Relaxed surfaces of Ho4Ni10Ga21 (C2/m)

Miller indices refer to the conventional cell with roughly a = 20.9 Å, b = 4.1 Å, c = 15.4 Å, beta = 124.9°. A slab's termination, or an adsorbate's site, needn't be the most stable one. Unless it was free, the lattice is the bulk crystal's, which may come from another functional.

A (001) slab with N added as an adsorbate (42 Ga, 8 Ho, 1 N and 20 Ni atoms), relaxed in RPBE with the first 53 atoms held:
71
Lattice="8.2291 0 0 -2.0573 10.5898 0 0 0 28.1948" pbc="T T F"
Ga 6.176 10.309 6.197
Ga 6.165 6.434 6.636
Ga 2.056 6.76 6.662
Ga -0.168 8.511 7.12
Ga 4.28 8.519 7.127
Ni 2.007 0.238 7.884
Ni 6.22 0.248 7.873
Ga -0.001 1.793 7.972
Ni -0.002 6.222 7.997
Ni 4.109 6.226 7.996
Ga 4.115 1.629 8.1
Ho 2.069 3.946 8.542
Ho 6.161 3.952 8.556
Ga 2.065 9.658 8.61
Ga 6.161 9.889 9.058
Ga 6.167 7.034 9.236
Ga 2.058 6.911 9.278
Ga 2.036 1.229 10.168
Ga 6.191 1.221 10.174
Ni 0 2.835 10.348
Ni 4.114 2.844 10.351
Ga -0.006 5.358 10.404
Ga 4.122 5.361 10.411
Ho 0.049 8.612 10.584
Ho 4.062 8.607 10.617
Ni 4.109 0.217 11.279
Ni 0.004 0.21 11.409
Ni 6.181 6.33 11.62
Ga 2.052 3.777 11.665
Ga 6.177 3.769 11.668
Ni 2.049 6.327 11.653
Ga -0.005 2.297 12.738
Ga 4.119 2.273 12.725
Ga 2.073 0.234 12.844
Ga 6.187 8.693 12.844
Ga 6.156 0.257 12.851
Ga 2.041 8.716 12.851
Ga -0.005 6.677 12.969
Ga 4.12 6.653 12.956
Ni 2.066 2.623 14.042
Ga 2.062 5.173 14.03
Ga 6.166 5.181 14.027
Ni 6.162 2.62 14.075
Ni 4.11 8.74 14.286
Ni 0.006 8.733 14.416
Ho 0.052 0.343 15.077
Ho 4.065 0.338 15.111
Ga -0.007 3.589 15.284
Ga 4.121 3.592 15.29
Ni 0.001 6.106 15.344
Ni 4.115 6.115 15.347
Ga 2.079 7.721 15.527
Ga 6.153 7.729 15.521
Ga 6.178 1.955 16.428
Ga 2.048 2.067 16.413
Ga 4.124 9.645 16.633
Ga 0.001 9.722 16.918
Ho 6.119 5.011 17.221
Ho 2.114 5.062 17.239
N -0.003 5.421 17.558
Ni 4.11 2.639 17.698
Ni -0.011 2.718 17.702
Ga 4.141 7.178 17.768
Ni 2.103 8.65 17.817
Ni 6.134 8.711 17.837
Ga -0.009 7.324 18.019
Ga 4.176 0.337 18.587
Ga -0.057 0.428 18.568
Ga 2.087 2.091 19.025
Ga 6.13 2.275 19.04
Ga 4.127 9.285 19.482

A (001) slab with N added as an adsorbate (42 Ga, 8 Ho, 1 N and 20 Ni atoms), relaxed in RPBE with the first 53 atoms held:
71
Lattice="8.2291 0 0 -2.0573 10.5898 0 0 0 28.1948" pbc="T T F"
Ga 6.176 10.309 6.197
Ga 6.165 6.434 6.636
Ga 2.056 6.76 6.662
Ga -0.168 8.511 7.12
Ga 4.28 8.519 7.127
Ni 2.007 0.238 7.884
Ni 6.22 0.248 7.873
Ga -0.001 1.793 7.972
Ni -0.002 6.222 7.997
Ni 4.109 6.226 7.996
Ga 4.115 1.629 8.1
Ho 2.069 3.946 8.542
Ho 6.161 3.952 8.556
Ga 2.065 9.658 8.61
Ga 6.161 9.889 9.058
Ga 6.167 7.034 9.236
Ga 2.058 6.911 9.278
Ga 2.036 1.229 10.168
Ga 6.191 1.221 10.174
Ni 0 2.835 10.348
Ni 4.114 2.844 10.351
Ga -0.006 5.358 10.404
Ga 4.122 5.361 10.411
Ho 0.049 8.612 10.584
Ho 4.062 8.607 10.617
Ni 4.109 0.217 11.279
Ni 0.004 0.21 11.409
Ni 6.181 6.33 11.62
Ga 2.052 3.777 11.665
Ga 6.177 3.769 11.668
Ni 2.049 6.327 11.653
Ga -0.005 2.297 12.738
Ga 4.119 2.273 12.725
Ga 2.073 0.234 12.844
Ga 6.187 8.693 12.844
Ga 6.156 0.257 12.851
Ga 2.041 8.716 12.851
Ga -0.005 6.677 12.969
Ga 4.12 6.653 12.956
Ni 2.066 2.623 14.042
Ga 2.062 5.173 14.03
Ga 6.166 5.181 14.027
Ni 6.162 2.62 14.075
Ni 4.11 8.74 14.286
Ni 0.006 8.733 14.416
Ho 0.052 0.343 15.077
Ho 4.065 0.338 15.111
Ga -0.007 3.589 15.284
Ga 4.121 3.592 15.29
Ni 0.001 6.106 15.344
Ni 4.115 6.115 15.347
Ga 2.079 7.721 15.527
Ga 6.153 7.729 15.521
Ga 6.175 1.938 16.495
Ga 2.054 1.95 16.457
Ga 4.123 9.63 16.64
Ga -0.005 9.786 17.007
Ho 6.19 4.997 17.127
Ho 2.042 5.054 17.204
Ni 0.039 2.685 17.707
Ni 4.07 2.693 17.708
Ga 4.141 7.142 17.706
Ga -0.019 7.288 17.661
Ni 2.107 8.662 17.806
Ni 6.123 8.668 17.817
N 2.052 3.085 18.19
Ga 4.416 0.384 18.587
Ga 7.919 0.381 18.599
Ga 6.169 2.566 19.101
Ga 2.057 1.566 19.472
Ga 4.099 9.091 19.54

A (001) slab (42 Ga, 8 Ho and 20 Ni atoms), relaxed in RPBE with the first 53 atoms held:
70
Lattice="8.2291 0 0 -2.0573 10.5898 0 0 0 28.1948" pbc="T T F"
Ga 6.176 10.309 6.197
Ga 6.165 6.434 6.636
Ga 2.056 6.76 6.662
Ga -0.168 8.511 7.12
Ga 4.28 8.519 7.127
Ni 2.007 0.238 7.884
Ni 6.22 0.248 7.873
Ga -0.001 1.793 7.972
Ni -0.002 6.222 7.997
Ni 4.109 6.226 7.996
Ga 4.115 1.629 8.1
Ho 2.069 3.946 8.542
Ho 6.161 3.952 8.556
Ga 2.065 9.658 8.61
Ga 6.161 9.889 9.058
Ga 6.167 7.034 9.236
Ga 2.058 6.911 9.278
Ga 2.036 1.229 10.168
Ga 6.191 1.221 10.174
Ni 0 2.835 10.348
Ni 4.114 2.844 10.351
Ga -0.006 5.358 10.404
Ga 4.122 5.361 10.411
Ho 0.049 8.612 10.584
Ho 4.062 8.607 10.617
Ni 4.109 0.217 11.279
Ni 0.004 0.21 11.409
Ni 6.181 6.33 11.62
Ga 2.052 3.777 11.665
Ga 6.177 3.769 11.668
Ni 2.049 6.327 11.653
Ga -0.005 2.297 12.738
Ga 4.119 2.273 12.725
Ga 2.073 0.234 12.844
Ga 6.187 8.693 12.844
Ga 6.156 0.257 12.851
Ga 2.041 8.716 12.851
Ga -0.005 6.677 12.969
Ga 4.12 6.653 12.956
Ni 2.066 2.623 14.042
Ga 2.062 5.173 14.03
Ga 6.166 5.181 14.027
Ni 6.162 2.62 14.075
Ni 4.11 8.74 14.286
Ni 0.006 8.733 14.416
Ho 0.052 0.343 15.077
Ho 4.065 0.338 15.111
Ga -0.007 3.589 15.284
Ga 4.121 3.592 15.29
Ni 0.001 6.106 15.344
Ni 4.115 6.115 15.347
Ga 2.079 7.721 15.527
Ga 6.153 7.729 15.521
Ga 2.057 2.04 16.415
Ga 6.176 1.918 16.452
Ga 4.126 9.643 16.64
Ho 6.182 4.998 17.139
Ga -0.009 9.866 17.074
Ho 2.045 5 17.152
Ga -0.001 7.308 17.599
Ni 0.006 2.717 17.694
Ni 4.115 2.72 17.694
Ga 4.114 7.146 17.733
Ni 2.107 8.702 17.818
Ni 6.122 8.692 17.827
Ga 4.269 0.43 18.579
Ga 8.07 0.424 18.574
Ga 2.056 2.16 19.029
Ga 6.177 2.486 19.048
Ga 4.109 9.231 19.501
